Relaxed crystal structures

CdGaSbTe (R3m), relaxed in r2SCAN+rVV10:
{"group": "R3m", "cell": {"a": 4.421, "c": 22.261}, "sites": [["Cd", "3a", 0, 0, 0], ["Ga", "3a", 0, 0, 0.4946], ["Sb", "3a", 0, 0, 0.1249], ["Te", "3a", 0, 0, 0.6143]]}

Cd3BeTe4 (I-42m), relaxed in r2SCAN+rVV10:
{"group": "I-42m", "cell": {"a": 6.322, "c": 12.513}, "sites": [["Be", "2a", 0, 0, 0], ["Cd", "2b", 0, 0, 0.5], ["Cd", "4d", 0, 0.5, 0.25], ["Te", "8i", 0.2245, 0.2245, 0.1144]]}
